Relaxed structures from a DFT study of an adlayer of SiCl on Ni(111)

They can include metastable forms and reference structures, such as a clean host or a free molecule. Learned potentials proposed many of the starting structures, and made any amorphous part.

A slab (Cl9Ni64Si9, net moment 29.2 μB), relaxed in rev-vdW-DF2 with the first 32 atoms held:
82
Lattice="9.8909 0 0 -4.9455 8.5658 0 0 0 25" pbc="T T F"
Ni 0 0 6
Ni 2.473 0 6
Ni 4.946 0 6
Ni 7.418 0 6
Ni -1.236 2.141 6
Ni 1.236 2.141 6
Ni 3.709 2.141 6
Ni 6.182 2.141 6
Ni -2.473 4.283 6
Ni 0 4.283 6
Ni 2.473 4.283 6
Ni 4.946 4.283 6
Ni -3.709 6.424 6
Ni -1.236 6.424 6
Ni 1.236 6.424 6
Ni 3.709 6.424 6
Ni 0 1.428 8.019
Ni 2.473 1.428 8.019
Ni 4.946 1.428 8.019
Ni 7.418 1.428 8.019
Ni -1.236 3.569 8.019
Ni 1.236 3.569 8.019
Ni 3.709 3.569 8.019
Ni 6.182 3.569 8.019
Ni -2.473 5.71 8.019
Ni 0 5.71 8.019
Ni 2.473 5.71 8.019
Ni 4.946 5.71 8.019
Ni -3.709 7.852 8.019
Ni -1.236 7.852 8.019
Ni 1.236 7.852 8.019
Ni 3.709 7.852 8.019
Ni 3.701 4.967 9.91
Ni 4.968 7.161 9.911
Ni 1.264 0.715 10.044
Ni 8.652 0.752 10.037
Ni 2.486 2.831 10.043
Ni 4.935 2.815 10.026
Ni 1.202 4.981 10.037
Ni 6.225 4.973 9.991
Ni 2.458 7.147 9.954
Ni -2.442 7.167 10.026
Ni 6.163 0.704 10.068
Ni -0.018 2.866 10.123
Ni 7.431 2.862 10.128
Ni -1.235 4.983 10.128
Ni 0 7.159 10.068
Ni 3.71 0.714 10.25
Ni 3.804 6.37 11.795
Ni 4.915 4.344 11.878
Ni 2.547 4.367 11.947
Ni 6.115 6.422 11.878
Ni 4.91 8.46 11.949
Ni 1.337 6.409 12.028
Ni 2.536 8.491 12.027
Ni 1.253 2.134 12.071
Ni 6.156 2.138 12.092
Ni -1.245 6.449 12.092
Ni 8.664 2.033 12.489
Ni 3.701 2.282 12.503
Ni 0.101 4.333 12.49
Ni 7.281 4.364 12.481
Ni -2.597 8.505 12.503
Ni 0.081 8.52 12.469
Si 2.872 6.913 13.587
Si 0.503 0.918 13.734
Si 1.931 3.393 13.733
Si 5.419 3.431 13.722
Si -2.733 6.443 13.722
Si 6.924 1.004 13.793
Si 0.122 6.364 13.793
Si 3.708 0.717 14.033
Si -1.277 3.595 14.032
Cl 3.534 6.532 15.48
Cl 5.248 3.675 15.746
Cl -3.029 6.472 15.746
Cl 0.335 0.755 15.768
Cl 6.906 0.827 15.841
Cl 1.99 3.623 15.767
Cl 0.268 6.461 15.841
Cl 3.632 0.762 16.077
Cl -1.317 3.62 16.08

A slab (Cl9Ni64Si9, net moment 29.2 μB), relaxed in rev-vdW-DF2 with the first 32 atoms held:
82
Lattice="9.8909 0 0 -4.9455 8.5658 0 0 0 25" pbc="T T F"
Ni 0 0 6
Ni 2.473 0 6
Ni 4.946 0 6
Ni 7.418 0 6
Ni -1.236 2.141 6
Ni 1.236 2.141 6
Ni 3.709 2.141 6
Ni 6.182 2.141 6
Ni -2.473 4.283 6
Ni 0 4.283 6
Ni 2.473 4.283 6
Ni 4.946 4.283 6
Ni -3.709 6.424 6
Ni -1.236 6.424 6
Ni 1.236 6.424 6
Ni 3.709 6.424 6
Ni 0 1.428 8.019
Ni 2.473 1.428 8.019
Ni 4.946 1.428 8.019
Ni 7.418 1.428 8.019
Ni -1.236 3.569 8.019
Ni 1.236 3.569 8.019
Ni 3.709 3.569 8.019
Ni 6.182 3.569 8.019
Ni -2.473 5.71 8.019
Ni 0 5.71 8.019
Ni 2.473 5.71 8.019
Ni 4.946 5.71 8.019
Ni -3.709 7.852 8.019
Ni -1.236 7.852 8.019
Ni 1.236 7.852 8.019
Ni 3.709 7.852 8.019
Ni 1.268 0.711 9.92
Ni 8.64 0.719 9.909
Ni 3.713 0.728 10.046
Ni 6.178 0.733 10.035
Ni 0.01 2.899 9.993
Ni 2.509 2.87 10.043
Ni 7.391 2.861 10.032
Ni -2.45 7.107 10.041
Ni 2.459 7.107 10.038
Ni 4.947 7.103 9.975
Ni -1.221 5 10.121
Ni 1.224 5.008 10.108
Ni 3.724 4.981 10.07
Ni 6.172 4.973 10.066
Ni -0.005 7.126 10.098
Ni 4.947 2.835 10.189
Ni 0.003 0.074 11.805
Ni 7.551 0.009 11.927
Ni -1.17 2.072 11.884
Ni 1.206 2.064 11.89
Ni -2.596 8.545 11.976
Ni 4.97 0.045 12.056
Ni 2.454 4.317 12.116
Ni 7.426 4.262 12.107
Ni 6.156 6.439 12.073
Ni 3.732 6.489 12.105
Ni 4.971 4.258 12.281
Ni 1.299 6.496 12.32
Ni 0.015 4.117 12.449
Ni -1.245 6.511 12.402
Ni 6.329 2.047 12.46
Ni 3.58 2.072 12.461
Si 5.013 7.577 13.608
Si 3.56 0.101 13.722
Si 8.091 2.928 13.721
Si 1.722 3.004 13.721
Si 1.464 8.398 13.699
Si 3.574 5.174 13.814
Si -2.75 5.618 13.813
Si 4.983 2.835 13.985
Si 0.097 5.685 13.96
Cl 5.03 8.332 15.502
Cl 1.669 2.686 15.743
Cl 8.342 2.671 15.733
Cl 1.752 8.417 15.723
Cl -3.139 5.544 15.832
Cl 3.384 5.503 15.838
Cl -1.57 8.464 15.753
Cl 5.045 2.705 16.034
Cl 0.131 5.601 16.009

A slab (Cl10Ni64Si10, net moment 29 μB), relaxed in rev-vdW-DF2 with the first 32 atoms held:
84
Lattice="9.8909 0 0 -4.9455 8.5658 0 0 0 25" pbc="T T F"
Ni 0 0 6
Ni 2.473 0 6
Ni 4.946 0 6
Ni 7.418 0 6
Ni -1.236 2.141 6
Ni 1.236 2.141 6
Ni 3.709 2.141 6
Ni 6.182 2.141 6
Ni -2.473 4.283 6
Ni 0 4.283 6
Ni 2.473 4.283 6
Ni 4.946 4.283 6
Ni -3.709 6.424 6
Ni -1.236 6.424 6
Ni 1.236 6.424 6
Ni 3.709 6.424 6
Ni 0 1.428 8.019
Ni 2.473 1.428 8.019
Ni 4.946 1.428 8.019
Ni 7.418 1.428 8.019
Ni -1.236 3.569 8.019
Ni 1.236 3.569 8.019
Ni 3.709 3.569 8.019
Ni 6.182 3.569 8.019
Ni -2.473 5.71 8.019
Ni 0 5.71 8.019
Ni 2.473 5.71 8.019
Ni 4.946 5.71 8.019
Ni -3.709 7.852 8.019
Ni -1.236 7.852 8.019
Ni 1.236 7.852 8.019
Ni 3.709 7.852 8.019
Ni 1.225 0.701 10.023
Ni 8.671 0.698 10.034
Ni -0.012 2.849 9.972
Ni 2.505 2.848 10.025
Ni 7.398 2.838 10.024
Ni -1.243 4.979 9.973
Ni 1.246 4.997 9.986
Ni 3.725 5.014 10.031
Ni 6.181 5.012 10.037
Ni -2.483 7.124 10.024
Ni 2.501 7.134 10.029
Ni 0.014 7.163 10.026
Ni 3.736 0.726 10.08
Ni 6.175 0.71 10.078
Ni 4.945 2.842 10.077
Ni 4.967 7.145 10.164
Ni 1.2 2.22 11.941
Ni -1.173 6.334 11.944
Ni -1.228 2.134 12.019
Ni -2.465 4.272 12.024
Ni 0.005 4.272 11.983
Ni 2.488 4.279 12.024
Ni 4.956 4.284 12.049
Ni 1.252 6.422 12.02
Ni -2.46 8.558 11.984
Ni 2.495 8.552 12.051
Ni 6.204 2.138 12.197
Ni 3.7 6.404 12.228
Ni 0.074 0.067 12.393
Ni 3.62 2.118 12.391
Ni -3.599 6.437 12.393
Ni -0.048 8.486 12.386
Si 1.208 4.971 13.647
Si 1.789 1.17 13.692
Si -1.194 3.577 13.659
Si -1.795 7.365 13.693
Si 8.432 0.892 13.804
Si 3.684 3.862 13.805
Si 6.231 4.701 13.805
Si 1.489 7.66 13.802
Si 5.047 1.478 13.949
Si 4.872 7.08 13.961
Cl 1.664 1.423 15.722
Cl -1.115 3.62 15.667
Cl 1.127 4.922 15.652
Cl -1.641 7.14 15.724
Cl 8.383 0.99 15.841
Cl 3.604 3.954 15.844
Cl 6.306 4.608 15.843
Cl 1.515 7.552 15.841
Cl 5.078 1.496 16.002
Cl 4.841 7.066 16.014

A slab (Cl10Ni64Si10, net moment 29.6 μB), relaxed in rev-vdW-DF2 with the first 32 atoms held:
84
Lattice="9.8909 0 0 -4.9455 8.5658 0 0 0 25" pbc="T T F"
Ni 0 0 6
Ni 2.473 0 6
Ni 4.946 0 6
Ni 7.418 0 6
Ni -1.236 2.141 6
Ni 1.236 2.141 6
Ni 3.709 2.141 6
Ni 6.182 2.141 6
Ni -2.473 4.283 6
Ni 0 4.283 6
Ni 2.473 4.283 6
Ni 4.946 4.283 6
Ni -3.709 6.424 6
Ni -1.236 6.424 6
Ni 1.236 6.424 6
Ni 3.709 6.424 6
Ni 0 1.428 8.019
Ni 2.473 1.428 8.019
Ni 4.946 1.428 8.019
Ni 7.418 1.428 8.019
Ni -1.236 3.569 8.019
Ni 1.236 3.569 8.019
Ni 3.709 3.569 8.019
Ni 6.182 3.569 8.019
Ni -2.473 5.71 8.019
Ni 0 5.71 8.019
Ni 2.473 5.71 8.019
Ni 4.946 5.71 8.019
Ni -3.709 7.852 8.019
Ni -1.236 7.852 8.019
Ni 1.236 7.852 8.019
Ni 3.709 7.852 8.019
Ni 1.222 0.708 10
Ni 6.185 0.679 10.038
Ni -0.031 2.862 9.991
Ni 2.506 2.859 10.028
Ni 4.932 2.865 10.041
Ni 7.436 2.861 10
Ni -1.238 4.973 10.012
Ni 3.723 4.969 10.014
Ni -2.471 7.117 10.019
Ni 0.015 7.146 10.047
Ni 2.463 7.15 10.014
Ni 3.742 0.728 10.059
Ni 8.656 0.702 10.096
Ni 1.242 4.989 10.052
Ni 6.18 4.999 10.093
Ni 4.987 7.156 10.051
Ni 2.48 0.003 11.944
Ni 6.209 2.135 11.893
Ni 1.195 2.238 11.881
Ni 3.706 6.404 11.881
Ni -1.16 6.316 11.97
Ni 8.642 2.134 12.135
Ni 7.43 4.243 12.12
Ni 0.015 4.263 12.121
Ni 2.504 4.293 12.145
Ni 1.278 6.405 12.119
Ni 4.963 4.276 12.214
Ni 2.477 8.547 12.221
Ni 0.066 0.085 12.332
Ni 3.615 2.128 12.342
Ni -3.589 6.43 12.33
Ni -0.057 8.476 12.33
Si 1.77 1.193 13.613
Si 5.234 1.577 13.701
Si 4.677 6.971 13.687
Si -1.832 7.413 13.659
Si -1.205 3.567 13.818
Si 1.227 4.976 13.811
Si 8.553 0.84 13.945
Si 6.292 4.841 13.925
Si 1.316 7.678 13.929
Si 3.672 3.723 13.954
Cl 3.776 6.418 15.434
Cl 6.156 2.084 15.451
Cl 1.602 1.523 15.605
Cl -1.824 7.456 15.7
Cl -1.168 3.555 15.865
Cl 1.216 4.935 15.858
Cl 8.748 0.654 16.022
Cl 3.717 3.468 16.034
Cl 6.307 5.119 15.988
Cl 1.08 7.806 15.992

A slab (Cl10Ni64Si10, net moment 29.8 μB), relaxed in rev-vdW-DF2 with the first 32 atoms held:
84
Lattice="9.8909 0 0 -4.9455 8.5658 0 0 0 25" pbc="T T F"
Ni 0 0 6
Ni 2.473 0 6
Ni 4.946 0 6
Ni 7.418 0 6
Ni -1.236 2.141 6
Ni 1.236 2.141 6
Ni 3.709 2.141 6
Ni 6.182 2.141 6
Ni -2.473 4.283 6
Ni 0 4.283 6
Ni 2.473 4.283 6
Ni 4.946 4.283 6
Ni -3.709 6.424 6
Ni -1.236 6.424 6
Ni 1.236 6.424 6
Ni 3.709 6.424 6
Ni 0 1.428 8.019
Ni 2.473 1.428 8.019
Ni 4.946 1.428 8.019
Ni 7.418 1.428 8.019
Ni -1.236 3.569 8.019
Ni 1.236 3.569 8.019
Ni 3.709 3.569 8.019
Ni 6.182 3.569 8.019
Ni -2.473 5.71 8.019
Ni 0 5.71 8.019
Ni 2.473 5.71 8.019
Ni 4.946 5.71 8.019
Ni -3.709 7.852 8.019
Ni -1.236 7.852 8.019
Ni 1.236 7.852 8.019
Ni 3.709 7.852 8.019
Ni 3.725 0.663 10.009
Ni 6.184 0.674 10.044
Ni 7.436 2.848 10.015
Ni 2.426 2.874 9.986
Ni 4.958 2.864 10
Ni 1.223 4.959 10.026
Ni 6.174 4.97 10.007
Ni -2.443 7.149 10.01
Ni -0.001 7.145 10.04
Ni 2.52 7.149 9.982
Ni 4.929 7.154 10.006
Ni 1.249 0.721 10.07
Ni 8.668 0.737 10.094
Ni -1.21 5.005 10.062
Ni 3.715 4.989 10.083
Ni -0.022 2.86 10.16
Ni 3.626 2.084 11.811
Ni 1.342 6.416 11.85
Ni -3.698 6.453 11.866
Ni 6.241 2.094 11.973
Ni -2.425 4.25 12.007
Ni 2.483 4.247 12.119
Ni 2.52 8.448 12.096
Ni -4.888 8.523 12.126
Ni 1.232 2.141 12.179
Ni 3.778 6.345 12.181
Ni -1.288 6.45 12.163
Ni -2.425 8.556 12.183
Ni 4.941 4.144 12.337
Ni 8.649 2.067 12.38
Ni 0.035 4.36 12.438
Ni 5.027 0.007 12.532
Si 4.747 2.187 13.577
Si 6.376 5.233 13.6
Si 0.308 6.273 13.679
Si 7.037 1.152 13.831
Si 3.811 7.79 13.836
Si 1.222 0.705 13.855
Si -1.456 3.638 13.914
Si 3.6 4.98 13.943
Si 1.434 3.469 13.952
Si -1.444 7.913 14.094
Cl -3.411 6.295 15.348
Cl 3.829 2.096 15.391
Cl 1.281 6.433 15.457
Cl 1.168 0.748 15.914
Cl 6.639 1.272 15.87
Cl 3.768 7.796 15.897
Cl 1.222 3.589 16.012
Cl -1.711 3.892 15.951
Cl 4.008 4.873 16.006
Cl -1.121 7.851 16.216

A slab (Cl10Ni64Si10, net moment 28.8 μB), relaxed in rev-vdW-DF2 with the first 32 atoms held:
84
Lattice="9.8909 0 0 -4.9455 8.5658 0 0 0 25" pbc="T T F"
Ni 0 0 6
Ni 2.473 0 6
Ni 4.946 0 6
Ni 7.418 0 6
Ni -1.236 2.141 6
Ni 1.236 2.141 6
Ni 3.709 2.141 6
Ni 6.182 2.141 6
Ni -2.473 4.283 6
Ni 0 4.283 6
Ni 2.473 4.283 6
Ni 4.946 4.283 6
Ni -3.709 6.424 6
Ni -1.236 6.424 6
Ni 1.236 6.424 6
Ni 3.709 6.424 6
Ni 0 1.428 8.019
Ni 2.473 1.428 8.019
Ni 4.946 1.428 8.019
Ni 7.418 1.428 8.019
Ni -1.236 3.569 8.019
Ni 1.236 3.569 8.019
Ni 3.709 3.569 8.019
Ni 6.182 3.569 8.019
Ni -2.473 5.71 8.019
Ni 0 5.71 8.019
Ni 2.473 5.71 8.019
Ni 4.946 5.71 8.019
Ni -3.709 7.852 8.019
Ni -1.236 7.852 8.019
Ni 1.236 7.852 8.019
Ni 3.709 7.852 8.019
Ni 1.241 0.712 10.006
Ni 3.727 0.7 9.986
Ni 6.187 0.735 10.029
Ni 8.646 0.7 9.986
Ni 0.001 2.863 10.047
Ni 2.48 2.864 10.047
Ni 4.965 2.865 10.042
Ni 7.409 2.865 10.047
Ni 6.187 5.011 9.979
Ni -2.43 7.127 10.007
Ni 4.913 7.126 10.01
Ni -1.206 5.001 10.074
Ni 1.24 4.965 10.136
Ni 3.686 5.002 10.075
Ni 0.021 7.124 10.056
Ni 2.462 7.123 10.056
Ni -3.697 6.549 11.94
Ni 7.399 -0.001 12.045
Ni 3.716 2.047 11.979
Ni 8.668 2.041 11.982
Ni -2.497 4.396 12.038
Ni 4.985 4.389 12.025
Ni 4.926 8.547 12.013
Ni -2.431 8.552 12.014
Ni 4.99 0.008 12.052
Ni 1.246 2.15 12.077
Ni 1.249 6.381 12.136
Ni -1.211 6.407 12.234
Ni 6.194 2.253 12.318
Ni -0.122 4.178 12.331
Ni 2.611 4.179 12.336
Ni 3.712 6.403 12.256
Si 1.245 0.634 13.642
Si 4.441 3.115 13.675
Si 7.948 3.117 13.678
Si 6.174 5.321 13.659
Si 6.2 0.639 13.789
Si -1.22 8.018 13.754
Si 3.714 8.029 13.759
Si 1.239 3.38 13.919
Si 0.005 5.676 14.009
Si 2.467 5.682 14.014
Cl 1.25 0.476 15.632
Cl 4.37 2.997 15.704
Cl 7.997 2.999 15.706
Cl 6.179 5.757 15.653
Cl 6.193 0.695 15.829
Cl -1.233 8.167 15.777
Cl 3.733 8.162 15.784
Cl 1.236 3.157 15.958
Cl -0.392 5.55 16.052
Cl 2.852 5.555 16.058

A slab (Cl11Ni64Si11, net moment 28.3 μB), relaxed in rev-vdW-DF2 with the first 32 atoms held:
86
Lattice="9.8909 0 0 -4.9455 8.5658 0 0 0 25" pbc="T T F"
Ni 0 0 6
Ni 2.473 0 6
Ni 4.946 0 6
Ni 7.418 0 6
Ni -1.236 2.141 6
Ni 1.236 2.141 6
Ni 3.709 2.141 6
Ni 6.182 2.141 6
Ni -2.473 4.283 6
Ni 0 4.283 6
Ni 2.473 4.283 6
Ni 4.946 4.283 6
Ni -3.709 6.424 6
Ni -1.236 6.424 6
Ni 1.236 6.424 6
Ni 3.709 6.424 6
Ni 0 1.428 8.019
Ni 2.473 1.428 8.019
Ni 4.946 1.428 8.019
Ni 7.418 1.428 8.019
Ni -1.236 3.569 8.019
Ni 1.236 3.569 8.019
Ni 3.709 3.569 8.019
Ni 6.182 3.569 8.019
Ni -2.473 5.71 8.019
Ni 0 5.71 8.019
Ni 2.473 5.71 8.019
Ni 4.946 5.71 8.019
Ni -3.709 7.852 8.019
Ni -1.236 7.852 8.019
Ni 1.236 7.852 8.019
Ni 3.709 7.852 8.019
Ni 8.618 0.729 9.947
Ni 4.908 7.126 9.914
Ni 1.269 0.728 9.952
Ni 7.397 2.84 10.044
Ni -0.006 2.877 10.019
Ni 6.187 4.981 9.987
Ni -2.421 7.141 9.977
Ni 2.448 7.105 10.022
Ni 3.741 0.701 10.065
Ni 6.139 0.723 10.082
Ni 2.525 2.864 10.065
Ni 4.967 2.853 10.133
Ni -1.201 4.994 10.07
Ni 3.709 4.969 10.1
Ni 1.251 4.95 10.158
Ni 0.02 7.128 10.157
Ni -0.004 0.019 11.813
Ni -3.756 6.554 11.816
Ni 7.416 0.004 11.943
Ni 1.255 2.174 11.941
Ni -1.192 2.073 12.018
Ni -2.449 4.262 12.017
Ni 3.782 6.463 12.041
Ni -2.51 8.54 12.023
Ni 3.774 1.974 12.189
Ni 5.061 4.41 12.18
Ni 1.384 6.297 12.206
Ni -1.393 6.399 12.175
Ni 6.226 2.171 12.537
Ni -0.036 4.27 12.534
Ni 2.642 4.129 12.582
Ni 0.082 8.355 12.589
Si 6.611 5.541 13.588
Si 0.975 0.708 13.696
Si 3.879 8.099 13.724
Si -1.81 3.167 13.785
Si 4.469 3.187 13.847
Si -0.037 6.304 13.841
Si 3.433 0.488 13.928
Si 2.835 5.856 13.938
Si 6.629 0.541 14.002
Si 1.196 3.119 13.995
Cl -3.539 6.141 15.534
Cl -1.845 3.215 15.839
Cl 4.73 3.245 15.875
Cl -0.222 6.097 15.868
Cl 3.237 0.372 15.99
Cl 3.009 5.94 16.005
Cl 6.475 0.409 16.072
Cl 1.361 3.15 16.062
Si 9.296 0.034 18.237
Cl -3.75 7.684 18.732
Cl -0.572 1.964 18.978
Cl 2.823 7.57 19.179

A slab (Cl11Ni64Si11, net moment 29.7 μB), relaxed in rev-vdW-DF2 with the first 32 atoms held:
86
Lattice="9.8909 0 0 -4.9455 8.5658 0 0 0 25" pbc="T T F"
Ni 0 0 6
Ni 2.473 0 6
Ni 4.946 0 6
Ni 7.418 0 6
Ni -1.236 2.141 6
Ni 1.236 2.141 6
Ni 3.709 2.141 6
Ni 6.182 2.141 6
Ni -2.473 4.283 6
Ni 0 4.283 6
Ni 2.473 4.283 6
Ni 4.946 4.283 6
Ni -3.709 6.424 6
Ni -1.236 6.424 6
Ni 1.236 6.424 6
Ni 3.709 6.424 6
Ni 0 1.428 8.019
Ni 2.473 1.428 8.019
Ni 4.946 1.428 8.019
Ni 7.418 1.428 8.019
Ni -1.236 3.569 8.019
Ni 1.236 3.569 8.019
Ni 3.709 3.569 8.019
Ni 6.182 3.569 8.019
Ni -2.473 5.71 8.019
Ni 0 5.71 8.019
Ni 2.473 5.71 8.019
Ni 4.946 5.71 8.019
Ni -3.709 7.852 8.019
Ni -1.236 7.852 8.019
Ni 1.236 7.852 8.019
Ni 3.709 7.852 8.019
Ni -0.036 2.86 9.941
Ni 2.535 2.881 9.938
Ni 1.216 0.705 10.009
Ni 6.17 0.674 10.04
Ni 8.65 0.68 10.028
Ni 7.419 2.836 10.034
Ni 4.977 2.876 10.049
Ni 1.242 4.977 9.986
Ni 2.483 7.112 10.048
Ni -0.036 7.156 10.042
Ni 3.709 0.708 10.097
Ni -1.262 5.031 10.059
Ni 3.748 4.987 10.053
Ni 6.198 5 10.133
Ni 4.987 7.116 10.076
Ni -2.461 7.163 10.1
Ni 1.29 2.329 11.783
Ni -0.027 4.239 11.938
Ni 1.109 6.377 11.945
Ni 6.127 2.007 12.039
Ni 3.664 2.246 12.008
Ni -1.065 2.042 12.056
Ni -2.388 4.152 12.125
Ni 2.484 4.316 12.097
Ni 3.812 6.341 12.086
Ni 2.44 8.522 12.094
Ni 2.308 0.237 12.177
Ni -3.491 6.488 12.245
Ni 4.89 8.457 12.185
Ni 5.062 4.249 12.438
Ni -0.267 8.381 12.464
Ni -1.119 5.743 13.515
Si 0.729 1.381 13.566
Si 7.489 2.505 13.645
Si 4.785 1.641 13.736
Si 1.055 4.92 13.757
Si 1.295 7.542 13.817
Si 3.584 4.995 13.912
Si 6.619 5.096 13.948
Si -2.056 7.638 13.873
Si 3.689 7.658 13.904
Cl 1.061 2.215 15.436
Cl 7.762 2.135 15.633
Si -0.295 5.554 15.595
Cl 4.608 1.884 15.758
Cl 4.255 7.859 15.899
Cl -2.409 8.049 15.879
Cl 3.287 4.742 15.962
Cl 6.364 5.002 16.019
Cl 0.793 7.294 16.363
Si -0.578 4.9 17.923
Cl -1.559 3.197 18.519
Cl 1.321 4.723 18.704
Cl -1.529 6.457 18.877

A slab (Cl11Ni64Si11, net moment 28.2 μB), relaxed in rev-vdW-DF2 with the first 32 atoms held:
86
Lattice="9.8909 0 0 -4.9455 8.5658 0 0 0 25" pbc="T T F"
Ni 0 0 6
Ni 2.473 0 6
Ni 4.946 0 6
Ni 7.418 0 6
Ni -1.236 2.141 6
Ni 1.236 2.141 6
Ni 3.709 2.141 6
Ni 6.182 2.141 6
Ni -2.473 4.283 6
Ni 0 4.283 6
Ni 2.473 4.283 6
Ni 4.946 4.283 6
Ni -3.709 6.424 6
Ni -1.236 6.424 6
Ni 1.236 6.424 6
Ni 3.709 6.424 6
Ni 0 1.428 8.019
Ni 2.473 1.428 8.019
Ni 4.946 1.428 8.019
Ni 7.418 1.428 8.019
Ni -1.236 3.569 8.019
Ni 1.236 3.569 8.019
Ni 3.709 3.569 8.019
Ni 6.182 3.569 8.019
Ni -2.473 5.71 8.019
Ni 0 5.71 8.019
Ni 2.473 5.71 8.019
Ni 4.946 5.71 8.019
Ni -3.709 7.852 8.019
Ni -1.236 7.852 8.019
Ni 1.236 7.852 8.019
Ni 3.709 7.852 8.019
Ni 2.469 2.818 10.03
Ni 7.412 2.844 10.049
Ni 0.008 2.867 10.048
Ni -1.24 4.988 10.004
Ni 1.282 5.017 9.997
Ni 3.735 4.97 9.964
Ni 6.181 5.016 10.046
Ni -0.015 7.157 10
Ni 2.479 7.179 9.998
Ni 1.232 0.713 10.06
Ni 3.706 0.7 10.064
Ni 6.2 0.732 10.107
Ni 8.665 0.717 10.059
Ni 4.972 2.828 10.064
Ni -2.51 7.137 10.078
Ni 4.944 7.132 10.085
Si 2.54 4.141 11.917
Si 1.178 6.574 11.915
Ni -2.462 4.27 12.01
Ni 4.887 4.264 12.03
Ni 0.149 4.497 12.021
Ni 3.45 6.213 11.982
Ni -1.213 6.405 12.008
Ni 0.005 0.067 12.12
Ni 3.712 2.138 12.114
Ni -1.198 2.164 12.066
Ni -2.43 8.539 12.146
Ni 0.046 8.54 12.146
Ni 1.239 2.275 12.236
Ni 2.518 8.499 12.22
Ni 6.196 2.138 12.379
Ni 6.037 6.45 12.435
Si 4.071 7.378 13.666
Si 1.303 0.713 13.796
Si 0.259 3.519 13.942
Si 6.098 4.73 13.853
Si -1.325 7.485 13.923
Si 4.699 1.362 13.965
Si 7.769 2.739 13.984
Ni -1.541 5.072 14.138
Cl 1.668 4.024 15.381
Cl 4.997 4.136 15.491
Cl 3.555 7.115 15.625
Ni 4.383 0.139 15.718
Cl 1.173 0.742 15.848
Cl 7.514 1.709 15.76
Si -1.407 5.414 16.355
Cl 0.136 6.904 16.869
Cl -3.092 6.232 17.227
Cl -0.84 3.948 17.702
Si 4.302 1.31 17.758
Cl 3.582 3.242 18.052
Cl 6.152 1.266 18.711
Cl 3.025 0.234 18.995

A slab (Cl11Ni64Si11, net moment 31.6 μB), relaxed in rev-vdW-DF2 with the first 32 atoms held:
86
Lattice="9.8909 0 0 -4.9455 8.5658 0 0 0 25" pbc="T T F"
Ni 0 0 6
Ni 2.473 0 6
Ni 4.946 0 6
Ni 7.418 0 6
Ni -1.236 2.141 6
Ni 1.236 2.141 6
Ni 3.709 2.141 6
Ni 6.182 2.141 6
Ni -2.473 4.283 6
Ni 0 4.283 6
Ni 2.473 4.283 6
Ni 4.946 4.283 6
Ni -3.709 6.424 6
Ni -1.236 6.424 6
Ni 1.236 6.424 6
Ni 3.709 6.424 6
Ni 0 1.428 8.019
Ni 2.473 1.428 8.019
Ni 4.946 1.428 8.019
Ni 7.418 1.428 8.019
Ni -1.236 3.569 8.019
Ni 1.236 3.569 8.019
Ni 3.709 3.569 8.019
Ni 6.182 3.569 8.019
Ni -2.473 5.71 8.019
Ni 0 5.71 8.019
Ni 2.473 5.71 8.019
Ni 4.946 5.71 8.019
Ni -3.709 7.852 8.019
Ni -1.236 7.852 8.019
Ni 1.236 7.852 8.019
Ni 3.709 7.852 8.019
Ni 7.449 2.881 9.941
Ni 6.181 0.639 10.038
Ni 8.646 0.662 10.036
Ni 0.043 2.872 9.98
Ni 2.465 2.875 10.041
Ni 4.913 2.879 9.963
Ni -1.235 5 10.045
Ni -2.475 7.141 10.037
Ni 2.483 7.139 10.037
Ni 4.957 7.132 10.035
Ni 1.241 0.704 10.056
Ni 3.722 0.695 10.09
Ni 1.253 5.008 10.064
Ni 3.698 4.993 10.076
Ni 6.186 4.973 10.07
Ni -0.015 7.144 10.053
Ni -1.173 2.14 11.847
Ni 6.193 2.146 11.761
Ni 3.682 2.168 12.016
Ni 6.191 6.387 12.014
Ni 1.227 6.546 12.03
Ni 3.696 6.494 12.047
Ni 1.195 2.122 12.076
Ni -0.006 4.265 12.052
Ni -1.229 6.441 12.074
Ni -2.411 4.233 12.233
Ni 4.919 4.271 12.183
Ni -2.477 8.547 12.165
Ni 4.937 8.56 12.156
Ni 2.457 4.341 12.347
Ni 7.424 0.09 12.507
Ni 4.917 0.058 12.582
Si 7.491 2.215 13.606
Si 5.103 2.147 13.692
Si 1.043 5.2 13.821
Si 1.179 0.601 13.931
Si 2.339 2.732 13.862
Si 3.792 5.259 13.933
Si 6.165 4.421 14.011
Si -1.277 5.101 13.985
Si -1.502 7.646 13.978
Si 3.886 7.75 14
Si 1.267 8.484 14.416
Cl 6.202 6.385 15.034
Cl -1.221 2.122 15.243
Cl 3.812 2.117 15.44
Cl 1.246 3.655 15.583
Cl 1.296 6.515 15.562
Cl 1.255 0.78 16.068
Cl 3.951 4.889 16.067
Cl -1.28 7.778 16.057
Cl 3.806 7.839 16.109
Cl -1.497 4.806 16.165
Cl 6.203 0.837 16.395
